Relaxed structures: Fm-3m NaCl(100) on Pnma Ca2GeO4(100)

7 cells of NaCl(100) on 3 of Ca2GeO4(100), with [013] along [01-1]; the film is strained by +2.6% and −3.9% in the plane and +0.6% along its normal. The learned potential PET-MAD placed the film on the substrate, for up to three pairs of terminations. DFT then relaxed up to 6 Å on each side of the interface, with the rest of the substrate held and the rest of the film rigid, and the same atoms of each slab alone.

The interface (48 Ca, 49 Cl, 24 Ge, 49 Na and 96 O atoms), relaxed in r2SCAN+rVV10:
266
Lattice="5.2371 6.7692 0 -10.4742 6.7692 0 0 0 56" pbc="T T F"
Ca -2.446 1.692 7.494
Ca -7.684 8.462 7.494
Ca -2.446 8.462 7.494
O -1.519 3.599 7.875
O -6.757 6.556 7.879
O -1.52 6.556 7.879
O 3.717 6.556 7.879
O -6.757 10.368 7.875
O -1.52 10.368 7.875
Ge -7.42 5.076 8.584
Ge -2.183 5.076 8.584
Ge 3.054 5.076 8.584
O -3.9 5.077 8.782
O 1.338 5.077 8.782
O -3.9 11.846 8.782
O -8.989 8.459 9.187
O -3.752 8.459 9.187
O 1.485 8.459 9.187
Ca -5.19 3.426 9.687
Ca 0.047 3.426 9.687
Ca -5.19 6.723 9.691
Ca 0.047 6.723 9.691
Ca -5.19 10.196 9.687
Ca -5.19 13.492 9.691
O -6.658 5.074 10.212
O -1.421 5.074 10.212
O 3.817 5.074 10.212
O -1.231 1.692 10.699
O -6.468 8.461 10.699
O -1.231 8.461 10.699
Ge -8.203 8.46 10.817
Ge -2.966 8.46 10.817
Ge 2.271 8.46 10.817
O -3.735 3.083 11.566
O 1.502 3.083 11.566
O -8.97 7.068 11.568
O -3.733 7.068 11.568
O 1.504 7.068 11.568
O -3.735 9.852 11.566
Ca -2.638 5.076 12.151
Ca 2.599 5.076 12.151
Ca -2.638 11.845 12.151
Ca -0.042 1.692 12.832
Ca -5.279 8.461 12.832
Ca -0.042 8.461 12.832
O -1.132 3.677 13.473
O -6.369 6.477 13.473
O -1.132 6.477 13.473
O 4.105 6.477 13.473
O -6.369 10.446 13.473
O -1.132 10.446 13.473
Ge -5.597 5.077 14.243
Ge -0.36 5.077 14.243
Ge -5.597 11.846 14.243
O -3.851 5.077 14.282
O 1.386 5.077 14.282
O -3.851 11.846 14.282
O 1.111 1.692 14.809
O -4.126 8.461 14.809
O 1.111 8.461 14.809
Ca -2.619 3.385 15.337
Ca 2.619 3.385 15.337
Ca -7.856 6.769 15.337
Ca -2.619 6.769 15.337
Ca 2.619 6.769 15.337
Ca -2.619 10.154 15.337
O -6.348 5.077 15.865
O -1.111 5.077 15.865
O -6.348 11.846 15.865
O -1.386 1.692 16.392
Ge 0.36 1.692 16.431
O -6.624 8.461 16.392
Ge -4.877 8.461 16.431
O -1.386 8.461 16.392
Ge 0.36 8.461 16.431
O -4.105 3.092 17.201
O 1.132 3.092 17.201
O -9.342 7.061 17.201
O -4.105 7.061 17.201
O 1.132 7.062 17.201
O -4.105 9.861 17.201
Ca -5.195 5.077 17.843
Ca 0.042 5.077 17.843
Ca -5.195 11.846 17.843
Ca -2.577 1.692 18.509
Ca -7.814 8.461 18.509
Ca -2.577 8.461 18.509
O -1.487 3.677 19.15
O -6.724 6.477 19.15
O -1.487 6.477 19.15
O 3.75 6.477 19.15
O -6.724 10.446 19.15
O -1.487 10.446 19.15
Ge -7.495 5.077 19.92
Ge -2.258 5.077 19.92
Ge 2.979 5.077 19.92
O -4.005 5.077 19.959
O 1.232 5.077 19.959
O -4.005 11.846 19.959
O -8.966 8.461 20.486
O -3.729 8.461 20.486
O 1.508 8.461 20.486
Ca 0 0 21.014
Ca -5.237 3.385 21.014
Ca 0 3.385 21.014
Ca -5.237 6.769 21.014
Ca 0 6.769 21.014
Ca -5.237 10.154 21.014
O -6.745 5.077 21.542
O -1.508 5.077 21.542
O 3.729 5.077 21.542
O -1.232 1.692 22.069
Ge -8.216 8.461 22.108
O -6.469 8.461 22.069
Ge -2.979 8.461 22.108
O -1.232 8.461 22.069
Ge 2.258 8.461 22.108
O -3.75 3.092 22.878
O 1.487 3.092 22.878
O -8.987 7.061 22.878
O -3.75 7.061 22.878
O 1.487 7.061 22.878
O -3.75 9.861 22.878
Ca -2.661 5.077 23.52
Ca 2.577 5.077 23.52
Ca -2.66 11.846 23.52
Ca -0.015 1.69 24.198
Ca -5.291 8.46 24.201
Ca -0.041 8.463 24.163
O -1.117 3.683 24.805
O -6.387 6.476 24.835
O -1.115 6.466 24.793
O 4.127 6.468 24.792
O -6.36 10.452 24.798
O -1.13 10.454 24.815
Ge -5.613 5.084 25.586
O -3.871 5.079 25.649
Ge -0.346 5.076 25.573
O 1.391 5.073 25.632
Ge -5.589 11.84 25.563
O -3.848 11.85 25.667
O -4.056 8.465 26.123
O 1.148 8.459 26.083
O 1.135 1.681 26.175
Ca -2.595 3.352 26.631
Ca -2.594 6.797 26.611
Ca 2.66 6.786 26.646
Ca -2.605 10.13 26.648
Ca -7.833 10.129 26.723
Ca -7.861 6.804 26.752
O -6.372 5.062 27.221
O -1.15 5.093 27.185
O -6.343 11.845 27.187
O -6.542 8.441 27.576
O -1.384 1.713 27.692
Ge -4.83 8.432 27.744
Ge 0.395 8.438 27.699
O -1.345 8.462 27.685
Ge 0.357 1.758 27.788
O 1.044 3.24 28.438
O 1.124 6.996 28.399
O -4.098 3.087 28.451
O -4.081 6.987 28.463
O -4.108 9.852 28.521
O -9.473 7.095 28.598
Ca -5.016 5.022 28.957
Ca 0.074 5.122 29.014
Ca -5.056 11.845 28.98
Na -2.526 8.496 29.729
Na 2.487 8.358 29.794
Na 0.72 0.959 30.912
Cl 3.601 5.88 30.927
Cl -0.976 3.281 31.181
Cl -0.332 6.743 31.307
Cl -3.33 11.948 31.285
Cl -4.973 4.336 31.571
Cl -3.994 7.873 31.849
Cl -7.627 9.039 31.766
Na 1.42 4.545 31.909
Na -2.594 5.478 31.93
Na -6.381 6.647 31.942
Na -5.263 10.213 31.941
Na -0.331 7.158 34.325
Cl 0.47 0.748 34.358
Na -4.794 4.063 34.445
Na -1.028 3.103 34.462
Cl 1.203 4.653 34.506
Cl 1.967 8.476 34.461
Na -7.777 8.965 34.543
Cl -1.82 9.49 34.547
Cl -5.552 10.492 34.547
Na -3.261 11.864 34.482
Cl -2.494 5.523 34.55
Na 3.448 6.16 34.551
Cl -6.274 6.563 34.58
Na -3.978 7.981 34.572
Na 0.459 0.759 37.303
Cl -1.037 3.176 37.303
Cl -4.778 4.143 37.303
Na 1.207 4.627 37.303
Na -2.534 5.594 37.303
Cl 3.452 6.077 37.303
Na -6.275 6.561 37.303
Cl -0.289 7.044 37.303
Cl -4.03 8.011 37.303
Na 1.955 8.495 37.303
Cl -7.771 8.979 37.303
Na -1.786 9.462 37.303
Na -5.526 10.429 37.303
Cl -3.282 11.88 37.303
Cl 0.459 0.759 40.095
Na -1.037 3.176 40.095
Na -4.778 4.143 40.095
Cl 1.207 4.627 40.095
Cl -2.534 5.594 40.095
Na 3.452 6.077 40.095
Cl -6.275 6.561 40.095
Na -0.289 7.044 40.095
Na -4.03 8.011 40.095
Cl 1.955 8.495 40.095
Na -7.771 8.979 40.095
Cl -1.786 9.462 40.095
Cl -5.526 10.429 40.095
Na -3.282 11.88 40.095
Na 0.459 0.759 42.887
Cl -1.037 3.176 42.887
Cl -4.778 4.143 42.887
Na 1.207 4.627 42.887
Na -2.534 5.594 42.887
Cl 3.452 6.077 42.887
Na -6.275 6.561 42.887
Cl -0.289 7.044 42.887
Cl -4.03 8.011 42.887
Na 1.955 8.495 42.887
Cl -7.771 8.979 42.887
Na -1.786 9.462 42.887
Na -5.526 10.429 42.887
Cl -3.282 11.88 42.887
Cl 0.464 0.761 45.663
Na -1.029 3.182 45.697
Na -4.77 4.149 45.697
Cl 1.212 4.63 45.663
Cl -2.529 5.596 45.663
Na 3.46 6.083 45.697
Cl -6.27 6.564 45.663
Na -0.281 7.05 45.697
Na -4.021 8.017 45.697
Cl 1.96 8.498 45.663
Na -7.762 8.984 45.697
Cl -1.781 9.465 45.663
Cl -5.522 10.432 45.663
Na -3.273 11.885 45.697
Na 0.461 0.76 48.412
Na 1.209 4.628 48.412
Na -2.532 5.595 48.412
Na -6.273 6.562 48.412
Na 1.957 8.496 48.412
Na -1.784 9.463 48.412
Na -5.524 10.43 48.412
Cl -1.035 3.176 48.521
Cl -4.776 4.144 48.521
Cl 3.454 6.078 48.521
Cl -0.287 7.045 48.521
Cl -4.027 8.012 48.521
Cl -7.768 8.979 48.521
Cl -3.279 11.88 48.521

The strained slab of Fm-3m NaCl(100) alone (49 Cl and 49 Na atoms), relaxed in r2SCAN+rVV10:
98
Lattice="5.2371 6.7692 0 -10.4742 6.7692 0 0 0 30.24" pbc="T T F"
Cl -1.045 3.175 6.701
Cl -4.787 4.14 6.705
Cl 3.448 6.072 6.697
Cl -0.292 7.037 6.695
Cl -4.035 8.009 6.696
Cl -7.779 8.981 6.699
Cl -3.286 11.876 6.703
Na 0.456 0.758 6.818
Na 1.207 4.613 6.808
Na -2.539 5.588 6.804
Na -6.279 6.556 6.806
Na 1.946 8.49 6.812
Na -1.789 9.455 6.814
Na -5.527 10.432 6.814
Na -1.044 3.176 9.51
Na -4.785 4.145 9.512
Cl -2.539 5.593 9.55
Na 3.446 6.075 9.514
Cl -6.281 6.56 9.549
Na -0.291 7.04 9.508
Na -4.037 8.007 9.51
Na -7.777 8.975 9.512
Na -3.288 11.879 9.511
Cl 0.453 0.757 9.553
Cl 1.202 4.624 9.553
Cl 1.949 8.493 9.553
Cl -1.793 9.46 9.555
Cl -5.533 10.428 9.553
Na 0.451 0.758 12.327
Cl -1.045 3.176 12.327
Cl -4.786 4.143 12.327
Na 1.199 4.626 12.327
Na -2.541 5.593 12.327
Cl 3.444 6.077 12.327
Na -6.282 6.56 12.327
Cl -0.297 7.044 12.327
Cl -4.038 8.011 12.327
Na 1.948 8.494 12.327
Cl -7.779 8.978 12.327
Na -1.793 9.461 12.327
Na -5.534 10.428 12.327
Cl -3.29 11.879 12.327
Cl 0.451 0.758 15.119
Na -1.045 3.176 15.119
Na -4.786 4.143 15.119
Cl 1.199 4.626 15.119
Cl -2.541 5.593 15.119
Na 3.444 6.077 15.119
Cl -6.282 6.56 15.119
Na -0.297 7.044 15.119
Na -4.038 8.011 15.119
Cl 1.948 8.494 15.119
Na -7.779 8.978 15.119
Cl -1.793 9.461 15.119
Cl -5.534 10.428 15.119
Na -3.29 11.879 15.119
Na 0.451 0.758 17.911
Cl -1.045 3.176 17.911
Cl -4.786 4.143 17.911
Na 1.199 4.626 17.911
Na -2.541 5.593 17.911
Cl 3.444 6.077 17.911
Na -6.282 6.56 17.911
Cl -0.297 7.044 17.911
Cl -4.038 8.011 17.911
Na 1.948 8.494 17.911
Cl -7.779 8.978 17.911
Na -1.793 9.461 17.911
Na -5.534 10.428 17.911
Cl -3.29 11.879 17.911
Cl 0.456 0.761 20.687
Na -1.036 3.181 20.721
Na -4.777 4.148 20.721
Cl 1.204 4.629 20.687
Cl -2.537 5.596 20.687
Na 3.452 6.082 20.721
Cl -6.277 6.563 20.687
Na -0.288 7.049 20.721
Na -4.029 8.016 20.721
Cl 1.952 8.497 20.687
Na -7.77 8.983 20.721
Cl -1.788 9.464 20.687
Cl -5.529 10.431 20.687
Na -3.281 11.884 20.721
Na 0.453 0.759 23.436
Na 1.201 4.628 23.436
Na -2.539 5.595 23.436
Na -6.28 6.562 23.436
Na 1.95 8.496 23.436
Na -1.791 9.463 23.436
Na -5.532 10.43 23.436
Cl -1.042 3.176 23.545
Cl -4.783 4.143 23.545
Cl 3.446 6.077 23.545
Cl -0.294 7.044 23.545
Cl -4.035 8.011 23.545
Cl -7.776 8.978 23.545
Cl -3.287 11.879 23.545
